Relaxed point defects in BaGeN2 (Cmce)

Each is one defect in a periodic cell, named by the atoms that it adds and removes. Nearby atoms may have rearranged, and its site needn't be the most stable one. Unless it was free, the lattice is the bulk crystal's, which may come from another functional.

One N vacancy (Ba12Ge12N23, charge +3), loosely relaxed in r2SCAN+rVV10:
47
Lattice="5.7886 0 -7.6875 -2.8943 -5.8853 -7.6875 -2.8943 5.8853 -7.6875" pbc="T T T"
Ba -0.012 2.084 -18.562
N -1.445 -1.541 -17.3
N 1.421 -1.51 -17.269
Ge -0.039 -0.674 -16.498
N -0.029 1.186 -16.116
Ba -2.891 -2.058 -14.844
Ba 2.857 -1.965 -14.84
Ba -0.043 3.851 -14.837
N 2.859 4.655 -14.67
N -0.03 -1.19 -14.647
Ge 2.606 -5.34 -14.365
Ge 0.01 0.651 -14.293
N -1.529 1.541 -13.546
N 1.406 1.473 -13.433
N 1.532 -4.349 -13.349
Ge 2.895 0.649 -12.655
Ge -0.017 -5.237 -12.615
Ge -2.61 0.548 -12.539
N 0.03 4.693 -12.26
N -2.875 -1.227 -12.243
N 2.916 -1.203 -12.249
Ba 0.047 -2.029 -12.074
Ba 2.88 3.825 -12.059
Ba -2.907 -3.88 -11.021
N -3.005 1.21 -10.864
Ba 0.058 2.034 -10.937
N 0.006 -4.703 -10.792
N 2.883 1.206 -10.815
Ge -2.958 -0.679 -10.36
Ge 2.89 -0.636 -10.408
Ge 0.035 5.208 -10.406
N -1.447 -1.43 -9.657
N 1.449 -1.486 -9.609
N 4.351 -1.433 -9.59
N -1.416 4.366 -9.626
Ge -2.834 5.203 -8.864
Ge 0.004 -0.635 -8.82
N -2.795 -4.681 -8.356
N 0.003 1.207 -8.409
Ba 0.017 -3.805 -8.342
Ba 2.839 2.041 -8.291
Ba -2.888 2.006 -8.205
N -0.027 -1.208 -6.983
Ge -0.009 0.644 -6.574
N -1.45 1.492 -5.771
N 1.482 1.465 -5.795
Ba 0.041 -1.961 -4.387

One N vacancy (Ba12Ge12N23, charge -3), loosely relaxed in r2SCAN+rVV10:
47
Lattice="5.7886 0 -7.6875 -2.8943 -5.8853 -7.6875 -2.8943 5.8853 -7.6875" pbc="T T T"
Ge -0.09 0.692 -21.549
Ba -0.026 2.069 -18.624
N -1.518 -1.709 -17.361
N 1.515 -1.82 -17.35
Ge 0.023 -0.638 -16.866
Ba -2.924 -2.043 -14.91
N 0.002 -0.944 -14.899
N 3.069 4.047 -14.859
Ba 2.855 -2.09 -14.795
Ba 0.101 4.036 -14.785
Ge -0.037 0.924 -14.492
N 1.333 -3.916 -13.41
N -4.291 1.747 -13.449
N 1.414 1.428 -13.34
N -1.45 1.523 -13.348
Ge 0.046 -5.01 -12.622
Ge 2.879 0.626 -12.594
Ge -2.953 0.727 -12.629
Ba -0.019 -1.756 -12.26
N -2.924 -1.161 -12.335
Ba 2.928 3.821 -12.252
N 0.054 4.872 -12.342
N 2.901 -1.216 -12.23
Ba 0.017 2.035 -10.982
Ba -2.863 -4.004 -10.832
N 0.073 -4.645 -10.725
N -2.977 1.106 -10.745
N 2.888 1.145 -10.742
Ge 0.064 5.235 -10.467
Ge -2.947 -0.776 -10.449
Ge 2.914 -0.696 -10.371
N -1.479 4.508 -9.8
N -1.434 -1.518 -9.637
N 1.447 -1.51 -9.589
N 4.345 -1.547 -9.606
Ge -0.008 -0.676 -8.816
Ge -2.861 5.058 -8.68
N -0.031 1.176 -8.395
Ba 2.884 2.136 -8.269
N -2.982 -4.893 -8.161
Ba -0.013 -3.832 -8.134
Ba -2.904 1.747 -8.14
N 0.031 -1.19 -6.97
Ge 0.026 0.654 -6.538
N 1.424 1.57 -5.754
N -1.399 1.39 -5.641
Ba -0.035 -1.997 -4.391

One N vacancy (Ba12Ge12N23, charge +1), loosely relaxed in r2SCAN+rVV10:
47
Lattice="5.7886 0 -7.6875 -2.8943 -5.8853 -7.6875 -2.8943 5.8853 -7.6875" pbc="T T T"
Ge 0.162 0.611 -21.862
Ba -0.048 2.061 -18.604
N -1.448 -1.521 -17.304
N 1.447 -1.483 -17.276
Ge -0.023 -0.669 -16.503
N -0.049 1.189 -16.098
Ba 2.849 -1.986 -14.87
Ba -2.888 -2.063 -14.843
Ba -0.001 3.871 -14.806
N -0.017 -1.206 -14.662
N 2.945 4.662 -14.643
Ge -0.075 0.642 -14.26
N -1.594 1.458 -13.505
N 1.591 -4.427 -13.4
N 1.386 1.435 -13.443
Ge 0.068 -5.24 -12.653
Ge -3.06 0.612 -12.734
Ge 2.88 0.637 -12.661
N -2.924 -1.217 -12.263
N 0.011 4.681 -12.256
N 2.923 -1.216 -12.248
Ba -0.006 -2.014 -12.105
Ba 2.874 3.829 -12.069
Ba -2.887 -3.881 -10.982
Ba -0.037 2.001 -10.994
N -3.093 1.22 -10.901
N 0.025 -4.699 -10.814
N 2.868 1.203 -10.817
Ge -2.94 -0.638 -10.443
Ge 2.891 -0.641 -10.408
Ge 0.015 5.214 -10.412
N -1.451 -1.395 -9.66
N 1.446 -1.491 -9.616
N 4.344 -1.394 -9.55
N -1.455 4.403 -9.637
Ge 0.007 -0.639 -8.816
Ge -2.848 5.251 -8.773
N 0.016 1.206 -8.405
N -2.716 -4.663 -8.316
Ba 0.039 -3.822 -8.316
Ba -2.899 2.012 -8.237
Ba 2.937 1.997 -8.227
N -0.007 -1.208 -6.976
Ge 0.014 0.644 -6.561
N -1.448 1.466 -5.764
N 1.506 1.457 -5.786
Ba 0.037 -1.987 -4.353

One N vacancy (Ba12Ge12N23, charge -1), loosely relaxed in r2SCAN+rVV10:
47
Lattice="5.7886 0 -7.6875 -2.8943 -5.8853 -7.6875 -2.8943 5.8853 -7.6875" pbc="T T T"
Ba -0.032 2.05 -18.633
N -1.51 -1.763 -17.322
N 1.497 -1.785 -17.329
Ge -0.001 -0.642 -16.818
Ba -2.85 -1.991 -14.851
Ba 2.838 -1.992 -14.84
N 0.015 -0.971 -14.844
Ba -0.004 3.997 -14.781
N 2.887 4.71 -14.631
Ge -0.018 0.914 -14.481
Ge 2.878 -5.211 -14.216
N 1.436 -4.36 -13.416
N -4.363 1.479 -13.4
N -1.475 1.509 -13.359
N 1.46 1.509 -13.414
Ge 2.898 0.66 -12.652
Ge 0 -5.2 -12.596
Ge -2.907 0.644 -12.597
N -2.874 -1.219 -12.265
N 2.911 -1.195 -12.262
N -0.042 4.707 -12.254
Ba -0.008 -1.885 -12.208
Ba 2.911 3.83 -12.104
Ba 0.031 1.969 -11.005
Ba -2.865 -3.905 -10.95
N 2.923 1.17 -10.793
N 0.052 -4.746 -10.73
N -2.99 1.107 -10.721
Ge -2.936 -0.766 -10.39
Ge 2.903 -0.671 -10.409
Ge 0.029 5.139 -10.389
N -1.426 -1.513 -9.603
N 1.44 -1.489 -9.623
N 4.34 -1.494 -9.583
N -1.467 4.396 -9.581
Ge -0.002 -0.662 -8.802
Ge -2.9 5.237 -8.785
N -2.896 -4.681 -8.374
N -0.019 1.187 -8.393
Ba 2.895 2.099 -8.296
Ba -0.021 -3.84 -8.176
Ba -2.854 2.04 -8.197
N 0.017 -1.188 -6.948
Ge 0.021 0.669 -6.547
N -1.424 1.487 -5.744
N 1.466 1.52 -5.749
Ba 0.001 -2.057 -4.381

One N vacancy (Ba12Ge12N23, charge +2, atomic moments summing to 0.6 μB), relaxed in r2SCAN+rVV10:
47
Lattice="5.7886 0 -7.6875 -2.8943 -5.8853 -7.6875 -2.8943 5.8853 -7.6875" pbc="T T T"
Ba -0.023 2.079 -18.58
N -1.447 -1.532 -17.302
N 1.436 -1.495 -17.276
Ge -0.03 -0.675 -16.501
N -0.05 1.185 -16.105
Ba 2.854 -1.971 -14.86
Ba -2.883 -2.066 -14.846
Ba -0.018 3.87 -14.822
N -0.023 -1.202 -14.655
N 2.89 4.656 -14.659
Ge -0.03 0.643 -14.276
Ge 2.867 -5.3 -14.249
N -1.539 1.503 -13.504
N 1.54 -4.385 -13.392
N 1.4 1.458 -13.443
Ge -2.87 0.59 -12.656
Ge 2.888 0.642 -12.661
Ge 0.023 -5.244 -12.632
N 0.018 4.681 -12.256
N -2.89 -1.223 -12.25
N 2.919 -1.209 -12.25
Ba 0.015 -2.014 -12.09
Ba 2.872 3.822 -12.061
Ba -2.887 -3.88 -11
Ba 0.002 2.006 -10.967
N -3.047 1.216 -10.882
N 0.025 -4.703 -10.803
N 2.879 1.203 -10.82
Ge -2.947 -0.656 -10.405
Ge 2.888 -0.64 -10.409
Ge 0.023 5.208 -10.408
N -1.449 -1.413 -9.66
N 1.448 -1.489 -9.613
N 4.346 -1.412 -9.571
N -1.437 4.386 -9.625
Ge 0.006 -0.64 -8.818
Ge -2.845 5.23 -8.816
N 0.006 1.203 -8.404
N -2.762 -4.672 -8.338
Ba 0.025 -3.808 -8.33
Ba 2.898 2.01 -8.257
Ba -2.903 2.009 -8.229
N -0.02 -1.209 -6.978
Ge 0.005 0.642 -6.566
N -1.447 1.479 -5.768
N 1.494 1.462 -5.788
Ba 0.038 -1.969 -4.364

One Ba vacancy (Ba11Ge12N24, charge -2), loosely relaxed in r2SCAN+rVV10:
47
Lattice="5.7886 0 -7.6875 -2.8943 -5.8853 -7.6875 -2.8943 5.8853 -7.6875" pbc="T T T"
Ba -0.018 2.014 -18.676
N 1.39 -1.452 -17.398
N -1.447 -1.438 -17.353
Ge -0.006 -0.622 -16.519
N 0.039 1.227 -16.102
Ba 0.28 -3.696 -15.88
Ba -2.852 -2.036 -14.856
Ba -0.032 3.848 -14.852
N -0.16 -1.151 -14.687
N 2.916 4.67 -14.64
Ge 2.893 -5.22 -14.255
Ge -0.039 0.675 -14.264
N -1.482 1.524 -13.474
N 1.442 -4.48 -13.408
N -4.353 1.418 -13.401
N 1.419 1.427 -13.399
Ge -0.046 -5.241 -12.66
Ge 2.904 0.587 -12.669
Ge -2.88 0.626 -12.647
N -2.869 -1.22 -12.255
N -0.086 4.685 -12.257
Ba 0.122 -2.002 -12.168
N 2.921 -1.223 -12.208
Ba 2.874 3.847 -12.094
Ba -2.86 -3.826 -11.017
Ba -0.014 2.041 -10.976
N -0.067 -4.686 -10.806
N -2.863 1.176 -10.803
N 2.941 1.205 -10.808
Ge -2.871 -0.68 -10.388
Ge 2.921 -0.643 -10.388
Ge -0.038 5.235 -10.411
N -1.353 -1.485 -9.737
N 1.468 -1.463 -9.611
N 4.343 -1.53 -9.592
N -1.449 4.346 -9.613
Ge 0.01 -0.641 -8.826
Ge -2.89 5.166 -8.798
N -2.898 -4.755 -8.434
N -0.068 1.21 -8.426
Ba -0.27 -3.706 -8.187
Ba -2.908 1.937 -8.203
N 0.159 -1.152 -6.98
Ge 0.024 0.677 -6.586
N 1.463 1.548 -5.807
N -1.434 1.455 -5.746
Ba -0.119 -2.047 -4.479

One Ge vacancy (Ba12Ge11N24, charge -4), loosely relaxed in r2SCAN+rVV10:
47
Lattice="5.7886 0 -7.6875 -2.8943 -5.8853 -7.6875 -2.8943 5.8853 -7.6875" pbc="T T T"
Ba -0.02 1.982 -18.781
N 1.441 -1.48 -17.362
N -1.464 -1.475 -17.313
Ge 0.005 -0.68 -16.537
N 0 1.173 -16.123
Ba -2.952 -2.042 -14.848
Ba 0.045 3.85 -14.841
Ba 2.901 -2.459 -14.68
N 0.001 -1.218 -14.697
N 2.921 4.317 -14.742
Ge 0.016 0.628 -14.287
N -1.373 1.466 -13.452
N 1.437 1.461 -13.451
N 1.303 -4.036 -13.315
N -4.21 1.827 -13.264
Ge 2.877 0.643 -12.656
Ge 0.03 -5.108 -12.646
Ge -2.902 0.781 -12.627
N -2.9 -1.126 -12.283
Ba 2.894 4.047 -12.263
N 0.015 4.758 -12.276
N 2.891 -1.191 -12.234
Ba 0.008 -1.972 -12.121
Ba -2.905 -3.845 -11.023
Ba 0.035 2.079 -10.987
N -0.062 -4.682 -10.758
N 2.842 1.205 -10.825
N -2.709 1.165 -10.741
Ge -2.852 -0.677 -10.413
Ge 2.907 -0.651 -10.387
Ge -0.045 5.245 -10.408
N -1.447 -1.589 -9.616
N 1.44 -1.493 -9.624
N 4.337 -1.436 -9.57
N -1.456 4.418 -9.582
Ge -0.027 -0.716 -8.825
N -2.929 -4.649 -8.637
Ge -2.893 5.3 -8.611
N -0.033 1.144 -8.44
Ba -0.1 -3.946 -8.167
Ba -2.91 1.965 -8.236
Ba 2.999 1.964 -8.184
N 0.013 -1.236 -6.983
Ge -0.024 0.61 -6.593
N -1.461 1.431 -5.777
N 1.393 1.443 -5.801
Ba -0.027 -1.956 -4.347

One Ge vacancy (Ba12Ge11N24, charge -3, atomic moments summing to 0.7 μB), loosely relaxed in r2SCAN+rVV10:
47
Lattice="5.7886 0 -7.6875 -2.8943 -5.8853 -7.6875 -2.8943 5.8853 -7.6875" pbc="T T T"
Ba -0.014 2.007 -18.782
N 1.446 -1.494 -17.343
N -1.464 -1.449 -17.321
Ge 0.01 -0.671 -16.53
N 0.004 1.181 -16.121
Ba 0.047 3.848 -14.858
Ba -2.952 -2.036 -14.85
N 2.918 4.32 -14.764
Ba 2.904 -2.399 -14.683
N 0.007 -1.21 -14.688
Ge 0.014 0.636 -14.279
N 1.325 -4.094 -13.369
N -1.38 1.46 -13.433
N 1.436 1.472 -13.444
N -4.227 1.769 -13.315
Ge 0.022 -5.11 -12.655
Ge 2.878 0.666 -12.639
Ge -2.91 0.751 -12.634
N -2.905 -1.161 -12.28
N 0.029 4.763 -12.293
N 2.876 -1.18 -12.25
Ba 2.898 4.031 -12.238
Ba -0.005 -1.966 -12.103
Ba -2.935 -3.86 -11.014
Ba 0.037 2.077 -10.981
N -0.069 -4.662 -10.762
N -2.757 1.161 -10.752
N 2.872 1.204 -10.796
Ge -2.859 -0.686 -10.418
Ge 2.906 -0.658 -10.401
Ge -0.036 5.259 -10.433
N -1.451 -1.57 -9.594
N 1.446 -1.476 -9.612
N 4.349 -1.461 -9.615
N -1.448 4.407 -9.626
Ge -0.021 -0.695 -8.813
Ge -2.885 5.194 -8.675
N -2.913 -4.709 -8.569
N -0.026 1.165 -8.43
Ba -0.033 -3.9 -8.157
Ba -2.905 1.905 -8.22
Ba 2.921 2.011 -8.168
N 0.015 -1.211 -6.969
Ge -0.019 0.636 -6.58
N -1.456 1.452 -5.755
N 1.374 1.483 -5.751
Ba -0.018 -1.958 -4.378

One interstitial N atom (Ba12Ge12N25, charge +1), loosely relaxed in r2SCAN+rVV10:
49
Lattice="5.7886 0 -7.6875 -2.8943 -5.8853 -7.6875 -2.8943 5.8853 -7.6875" pbc="T T T"
N -1.48 -1.684 -17.274
N 1.489 -1.704 -17.278
N 0.012 0.906 -16.802
Ge 0.008 -0.963 -16.527
N -0.042 1.611 -15.767
Ba -2.91 -2.031 -14.79
Ba 2.905 -2.021 -14.833
Ba 0.035 4.102 -14.803
N 0.011 -1.113 -14.654
N 2.914 4.678 -14.686
Ge 2.902 -5.252 -14.287
Ge -0.012 0.655 -14.069
N 1.419 -4.453 -13.516
N -4.321 1.455 -13.512
N 1.468 1.544 -13.469
N -1.471 1.471 -13.342
Ge 2.907 0.702 -12.662
Ge 0.013 -5.232 -12.598
Ge -2.943 0.631 -12.603
N 2.859 -1.138 -12.289
N -2.908 -1.217 -12.221
N 0.018 4.688 -12.21
Ba 2.881 3.865 -12.113
Ba -0.083 -2.038 -12.022
Ba 2.902 -3.677 -11.292
Ba -2.94 -3.886 -10.959
Ba 0.046 2.025 -10.917
N 0.102 -4.712 -10.752
N -3.018 1.151 -10.759
N 2.894 1.232 -10.821
Ge -2.931 -0.702 -10.373
Ge 2.89 -0.618 -10.432
Ge 0.042 5.194 -10.371
N 4.359 -1.435 -9.668
N -1.449 -1.461 -9.579
N 1.439 -1.419 -9.619
N -1.426 4.39 -9.598
Ge -0.004 -0.624 -8.788
Ge -2.877 5.238 -8.841
N -2.876 -4.688 -8.42
N -0.013 1.218 -8.369
Ba -2.844 2.082 -8.253
Ba -0.048 -3.805 -8.238
Ba 2.876 1.888 -8.218
N 0.002 -1.179 -6.947
Ge -0.005 0.669 -6.53
N -1.45 1.533 -5.774
N 1.444 1.466 -5.695
Ba 0.086 -2.017 -4.391

One interstitial N atom (Ba12Ge12N25, charge +3), loosely relaxed in r2SCAN+rVV10:
49
Lattice="5.7886 0 -7.6875 -2.8943 -5.8853 -7.6875 -2.8943 5.8853 -7.6875" pbc="T T T"
Ba 0.014 2.043 -18.573
Ge -2.817 -0.628 -18.069
N -1.397 -1.479 -17.283
N 1.455 -1.454 -17.334
Ge 0.04 -0.61 -16.5
N 0.008 1.243 -16.105
Ba 2.84 -1.8 -14.872
Ba -2.562 -2.177 -14.812
Ba -0.054 3.863 -14.806
N 0.068 -1.14 -14.659
N 2.814 4.851 -14.565
Ge 2.483 -5.01 -14.379
Ge 0.01 0.7 -14.271
N -4.645 -0.815 -14.054
N -4.444 0.401 -13.631
N -1.523 1.544 -13.549
N 1.424 1.489 -13.4
N 1.378 -4.129 -13.349
Ge 2.912 0.654 -12.654
Ge -0.044 -5.182 -12.602
Ge -2.676 0.499 -12.628
N -2.604 -1.285 -12.189
N 3.014 -1.202 -12.229
N 0.078 4.74 -12.234
Ba 0.12 -1.965 -12.044
Ba 2.846 3.773 -11.915
Ba -2.861 -3.796 -11.095
Ba -0.007 2.009 -10.97
N -2.973 1.189 -10.909
N 0.002 -4.664 -10.777
N 2.909 1.197 -10.813
Ge -2.844 -0.675 -10.383
Ge 2.922 -0.644 -10.401
N 1.499 -1.493 -9.595
N -1.432 -1.465 -9.523
N 4.37 -1.439 -9.524
N -1.379 4.461 -9.528
Ge 0.051 -0.664 -8.797
N -2.959 -4.618 -8.446
N 0.013 1.179 -8.413
Ba 2.858 2.058 -8.354
Ba -0.01 -3.834 -8.304
Ba -2.858 2.055 -8.241
N 0.04 -1.23 -6.951
Ge -0.016 0.619 -6.569
N 1.452 1.449 -5.803
N -1.461 1.482 -5.809
Ba 0.086 -1.989 -4.39
Ge 0.044 -0.543 -1.303

One interstitial N atom (Ba12Ge12N25, charge -1), loosely relaxed in r2SCAN+rVV10:
49
Lattice="5.7886 0 -7.6875 -2.8943 -5.8853 -7.6875 -2.8943 5.8853 -7.6875" pbc="T T T"
Ba 0.101 2.105 -18.672
N -1.523 -1.851 -17.357
N 1.445 -1.612 -17.261
N -0.741 0.793 -16.708
Ge -0.132 -0.907 -16.575
N 0.122 1.636 -15.874
Ba -2.902 -2.026 -14.815
Ba 2.901 -2.032 -14.833
Ba -0.008 4.007 -14.837
N 0.043 -1.127 -14.68
N 2.904 4.697 -14.644
Ge 2.889 -5.231 -14.217
Ge 0.054 0.726 -14.234
N -4.321 1.464 -13.458
N 1.445 -4.426 -13.384
N -1.435 1.411 -13.371
N 1.473 1.529 -13.368
Ge -0.027 -5.259 -12.61
Ge -2.904 0.614 -12.623
Ge 2.918 0.674 -12.64
N 2.898 -1.177 -12.269
N -2.933 -1.237 -12.225
N -0.002 4.652 -12.235
Ba -0.006 -2.044 -12.088
Ba 2.863 3.841 -12.091
Ba -2.896 -3.878 -10.964
Ba 0.024 1.964 -10.954
N -0.17 -4.765 -10.796
N -2.957 1.151 -10.77
N 2.948 1.199 -10.793
Ge -2.945 -0.701 -10.378
Ge 2.906 -0.641 -10.422
Ge 0.017 5.148 -10.376
N -1.46 -1.493 -9.611
N 1.427 -1.43 -9.642
N 4.367 -1.444 -9.637
N -1.45 4.377 -9.553
Ge -0.027 -0.66 -8.802
Ge -2.885 5.249 -8.797
N -2.94 -4.678 -8.371
N -0.036 1.18 -8.394
Ba 0.019 -3.845 -8.233
Ba 2.9 1.936 -8.22
Ba -2.885 2.056 -8.213
N -0.004 -1.197 -6.951
Ge -0.004 0.656 -6.558
N -1.431 1.503 -5.756
N 1.471 1.469 -5.807
Ba 0.057 -2.049 -4.395

One interstitial N atom (Ba12Ge12N25, charge -3), loosely relaxed in r2SCAN+rVV10:
49
Lattice="5.7886 0 -7.6875 -2.8943 -5.8853 -7.6875 -2.8943 5.8853 -7.6875" pbc="T T T"
Ba -0.023 2.099 -18.687
N -1.415 -1.442 -17.345
N 1.49 -1.427 -17.315
Ge 0.028 -0.631 -16.512
N 0 1.204 -16.102
Ba 0.11 -3.714 -15.892
Ba -2.858 -2.033 -14.843
Ba 2.975 -1.97 -14.828
Ba 0.019 3.79 -14.779
N -0.015 -1.158 -14.667
N 2.925 4.686 -14.631
Ge 2.873 -5.229 -14.253
Ge -0.009 0.672 -14.242
N -4.359 1.513 -13.49
N -1.479 1.489 -13.473
N 1.445 -4.425 -13.4
N 1.439 1.415 -13.39
Ge -0.066 -5.23 -12.693
Ge -2.929 0.681 -12.667
Ge 2.895 0.558 -12.569
N -2.93 -1.165 -12.256
N -0.025 4.684 -12.254
N 2.92 -1.259 -12.249
Ba -0.051 -2.025 -12.108
Ba 2.89 3.813 -12.076
Ba -2.945 -3.849 -10.976
Ba -0.012 1.979 -10.909
N -0.083 -4.705 -10.831
N -2.885 1.243 -10.834
N 2.888 1.168 -10.801
Ge -2.816 -0.609 -10.395
Ge -0.006 5.236 -10.424
Ge 2.806 -0.649 -10.058
N 1.321 -1.892 -9.891
N 4.433 -1.565 -9.705
N -1.343 -1.342 -9.599
N -1.401 4.401 -9.553
Ge 0.353 -0.638 -8.76
Ge -2.907 5.195 -8.808
N -2.895 -4.712 -8.412
N -0.235 1.271 -8.375
Ba 0.016 -3.809 -8.311
N 2.199 -0.088 -8.33
Ba -2.919 2.014 -8.205
N -0.063 -1.18 -6.929
Ge -0.062 0.691 -6.575
N -1.489 1.489 -5.698
N 1.353 1.538 -5.68
Ba -0.013 -2.002 -4.389

One interstitial N atom (Ba12Ge12N25, charge +2, atomic moments summing to 0.7 μB), loosely relaxed in r2SCAN+rVV10:
49
Lattice="5.7886 0 -7.6875 -2.8943 -5.8853 -7.6875 -2.8943 5.8853 -7.6875" pbc="T T T"
Ba 0.04 2.031 -18.611
Ge -2.83 -0.626 -18.066
N -1.385 -1.472 -17.306
N 1.469 -1.439 -17.341
Ge 0.046 -0.606 -16.514
N -0.006 1.247 -16.112
Ba 2.85 -1.834 -14.865
Ba -2.558 -2.168 -14.823
Ba -0.039 3.863 -14.812
N 0.077 -1.136 -14.67
N 2.768 4.849 -14.64
Ge 2.536 -5.022 -14.352
Ge -0.01 0.701 -14.274
N -4.626 -0.896 -14.062
N -4.488 0.364 -13.527
N -1.542 1.531 -13.545
N 1.369 -4.126 -13.377
N 1.412 1.495 -13.414
Ge 2.9 0.661 -12.665
Ge -0.03 -5.175 -12.608
Ge -2.739 0.504 -12.634
N -2.557 -1.275 -12.176
N 2.987 -1.194 -12.244
N 0.054 4.744 -12.233
Ba 0.119 -1.976 -12.042
Ba 2.864 3.822 -11.993
Ba -2.878 -3.799 -11.074
Ba 0 2.02 -10.971
N -2.943 1.196 -10.888
N 0.019 -4.66 -10.777
N 2.891 1.202 -10.827
Ge -2.815 -0.672 -10.382
Ge 2.93 -0.643 -10.412
N 1.503 -1.491 -9.599
N 4.378 -1.432 -9.564
N -1.424 -1.481 -9.501
N -1.383 4.475 -9.519
Ge 0.059 -0.671 -8.789
N -2.974 -4.587 -8.439
N 0.021 1.175 -8.412
Ba 2.873 2.05 -8.357
Ba -0.061 -3.852 -8.269
Ba -2.833 2.088 -8.24
N 0.059 -1.226 -6.943
Ge -0.013 0.623 -6.564
N -1.465 1.48 -5.811
N 1.445 1.452 -5.785
Ba 0.084 -1.989 -4.367
Ge 0.033 -0.558 -1.212

One interstitial N atom (Ba12Ge12N25, charge -2, atomic moments summing to 0.7 μB), loosely relaxed in r2SCAN+rVV10:
49
Lattice="5.7886 0 -7.6875 -2.8943 -5.8853 -7.6875 -2.8943 5.8853 -7.6875" pbc="T T T"
Ba 0.009 2.07 -18.665
N -1.413 -1.455 -17.335
N 1.499 -1.447 -17.271
Ge 0.023 -0.643 -16.498
N -0.016 1.191 -16.089
Ba -2.875 -2.034 -14.833
Ba 2.961 -1.977 -14.803
Ba 0.037 3.764 -14.769
N -0.014 -1.184 -14.651
N 2.905 4.691 -14.64
Ge 2.874 -5.226 -14.255
Ge -0.011 0.653 -14.235
N -4.355 1.5 -13.479
N 1.448 -4.408 -13.41
N 1.436 1.441 -13.42
N -1.466 1.478 -13.447
Ge -0.046 -5.228 -12.684
Ge -2.923 0.671 -12.653
Ge 2.891 0.622 -12.593
N -2.926 -1.176 -12.243
N 2.869 -1.201 -12.198
N -0.014 4.69 -12.249
Ba -0.011 -2.029 -12.075
Ba 2.904 3.837 -12.071
Ba -2.914 -3.847 -10.981
Ba -0.003 2 -10.918
N -0.051 -4.691 -10.828
N -2.905 1.229 -10.818
N 2.902 1.221 -10.819
Ge -2.835 -0.619 -10.388
Ge 0.006 5.244 -10.416
Ge 2.853 -0.63 -10.196
N 1.375 -1.86 -9.762
N 4.438 -1.541 -9.728
N -1.349 -1.381 -9.629
N -1.398 4.416 -9.557
Ge 0.221 -0.631 -8.769
Ge -2.904 5.208 -8.815
N 2.137 -0.15 -8.461
N -2.911 -4.701 -8.412
N -0.26 1.253 -8.381
Ba 0.001 -3.839 -8.279
Ba -2.919 2.029 -8.208
Ba 2.981 2.132 -8.216
N -0.08 -1.182 -6.932
Ge -0.063 0.686 -6.572
N -1.471 1.508 -5.703
N 1.388 1.517 -5.733
Ba 0.013 -2.004 -4.388

One interstitial Ba atom (Ba13Ge12N24, charge +2), loosely relaxed in r2SCAN+rVV10:
49
Lattice="5.7886 0 -7.6875 -2.8943 -5.8853 -7.6875 -2.8943 5.8853 -7.6875" pbc="T T T"
Ba -0.033 2.055 -18.731
N 1.498 -1.479 -17.277
N -1.467 -1.456 -17.207
Ge 0.028 -0.684 -16.482
N 0.012 1.187 -16.183
Ba -3.139 -1.982 -15.006
Ba 2.841 -2.086 -14.79
Ba -0.047 3.902 -14.836
N 0.02 -1.16 -14.588
N 2.932 4.657 -14.634
Ge 0.05 0.744 -14.366
Ge 2.944 -5.256 -14.221
N -4.267 1.53 -13.565
N 1.603 1.403 -13.521
N 1.523 -4.444 -13.38
N -1.328 1.531 -13.424
Ba -1.057 -2.922 -12.782
Ge -2.855 0.705 -12.727
Ge 3.107 0.684 -12.673
N -3.008 -1.146 -12.378
N 3.057 -1.171 -12.23
N 0.192 4.522 -12.171
Ba 2.902 3.844 -12.081
Ba 0.466 -0.598 -11.842
N -0.145 -4.738 -10.956
N -2.84 1.191 -10.87
Ba -0.111 2.288 -10.873
N 2.854 1.163 -10.821
Ba -3.099 -3.891 -10.65
Ge -2.894 -0.668 -10.515
Ge 3.019 -0.68 -10.352
Ge 0.016 5.252 -10.394
N -1.377 -1.589 -9.93
N 4.394 -1.587 -9.588
N -1.46 4.433 -9.642
N 1.518 -1.438 -9.539
Ge -0.099 -0.757 -8.865
Ge -2.908 5.186 -8.778
N -0.168 1.111 -8.468
N -2.967 -4.748 -8.354
Ba 0.027 -3.88 -8.313
Ba -2.982 1.959 -8.321
Ba 2.829 1.983 -8.319
N -0.273 -1.349 -7.08
Ge -0.022 0.481 -6.675
N 1.747 0.691 -6.274
N -1.127 1.498 -5.592
Ge 3.07 0.39 -5.028
Ba 0.001 -1.997 -4.454

One interstitial Ba atom (Ba13Ge12N24, charge +1, atomic moments summing to 0.5 μB), loosely relaxed in r2SCAN+rVV10:
49
Lattice="5.7886 0 -7.6875 -2.8943 -5.8853 -7.6875 -2.8943 5.8853 -7.6875" pbc="T T T"
Ba -0.063 2.067 -18.734
N 1.497 -1.49 -17.281
N -1.445 -1.456 -17.225
Ge 0.043 -0.674 -16.496
N 0.016 1.197 -16.183
Ba -3.056 -1.76 -14.995
Ba 2.812 -2.092 -14.791
Ba -0.034 3.885 -14.834
N 0.051 -1.147 -14.612
N 2.909 4.656 -14.64
Ge 0.061 0.743 -14.363
Ge 2.945 -5.259 -14.231
N 1.601 1.406 -13.523
N -4.283 1.539 -13.534
N 1.51 -4.453 -13.408
N -1.344 1.52 -13.441
Ba -1.021 -2.96 -12.935
Ge -2.864 0.72 -12.698
Ge 3.078 0.655 -12.662
N -3 -1.132 -12.346
N 3.016 -1.196 -12.212
N 0.245 4.493 -12.16
Ba 2.931 3.818 -12.084
Ba 0.394 -0.649 -11.809
N -0.148 -4.765 -10.96
Ba -0.114 2.281 -10.88
N -2.831 1.201 -10.843
N 2.845 1.157 -10.814
Ba -3.046 -3.877 -10.679
Ge -2.895 -0.664 -10.494
Ge 0.018 5.235 -10.392
Ge 2.994 -0.684 -10.341
N -1.396 -1.599 -9.89
N -1.476 4.395 -9.686
N 4.389 -1.571 -9.59
N 1.504 -1.441 -9.508
Ge -0.116 -0.747 -8.839
Ge -2.894 5.185 -8.792
N -0.147 1.124 -8.477
N -2.919 -4.746 -8.368
Ba 0.013 -3.845 -8.316
Ba -2.915 1.992 -8.28
Ba 2.765 1.963 -8.327
N -0.333 -1.305 -7.063
Ge -0.014 0.544 -6.673
N 1.769 0.549 -6.275
N -1.16 1.481 -5.567
Ge 3.087 0.357 -5.024
Ba -0.006 -1.964 -4.472
